Relaxed surfaces of TaC (Fm-3m)

Miller indices refer to the conventional cell with roughly a = 4.5 Å. A slab's termination, or an adsorbate's site, needn't be the most stable one. Unless it was free, the lattice is the bulk crystal's, which may come from another functional.

A (100) slab with N added as an adsorbate (C16NTa16), relaxed in r2SCAN with the first 16 atoms held:
33
Lattice="6.3104 0 0 0 6.3104 0 0 0 21.5932" pbc="T T F"
C 1.578 1.578 6.149
C 4.733 1.578 6.149
C 1.578 4.733 6.149
C 4.733 4.733 6.149
Ta 0 0 6.341
Ta 3.155 0 6.341
Ta 0 3.155 6.341
Ta 3.155 3.155 6.341
C 0 0 8.377
C 3.155 0 8.377
C 0 3.155 8.377
C 3.155 3.155 8.377
Ta 1.578 1.578 8.513
Ta 4.733 1.578 8.513
Ta 1.578 4.733 8.513
Ta 4.733 4.733 8.513
Ta 0 0.037 10.561
Ta 3.155 0.032 10.601
Ta 0 3.123 10.615
Ta 3.155 3.133 10.593
C 1.583 1.573 10.733
C 4.728 1.573 10.733
C 1.573 4.742 10.704
C 4.737 4.742 10.704
Ta 1.592 4.695 12.742
Ta 4.719 4.695 12.742
Ta 1.611 1.588 12.847
Ta 4.7 1.588 12.847
C 0 3.229 12.824
C 3.155 0 12.992
C 3.155 3.134 12.956
C 0 6.175 13.31
N 0 0.959 14.085

A (100) slab with N added as an adsorbate (C16NTa16), relaxed in r2SCAN with the first 16 atoms held:
33
Lattice="6.3104 0 0 0 6.3104 0 0 0 21.5932" pbc="T T F"
C 1.578 1.578 6.149
C 4.733 1.578 6.149
C 1.578 4.733 6.149
C 4.733 4.733 6.149
Ta 0 0 6.341
Ta 3.155 0 6.341
Ta 0 3.155 6.341
Ta 3.155 3.155 6.341
C 0 0 8.377
C 3.155 0 8.377
C 0 3.155 8.377
C 3.155 3.155 8.377
Ta 1.578 1.578 8.513
Ta 4.733 1.578 8.513
Ta 1.578 4.733 8.513
Ta 4.733 4.733 8.513
Ta 3.139 0.029 10.594
Ta 0.029 3.139 10.594
Ta 3.15 3.15 10.567
Ta 0.031 0.031 10.701
C 1.589 1.589 10.723
C 4.733 1.585 10.722
C 1.585 4.733 10.722
C 4.738 4.738 10.693
Ta 4.66 4.66 12.71
Ta 1.589 1.589 12.844
Ta 4.694 1.602 12.782
Ta 1.602 4.694 12.782
C 6.29 3.161 12.933
C 3.161 6.29 12.933
C 6.262 6.262 12.873
C 3.128 3.128 12.969
N 0.357 0.357 14.091
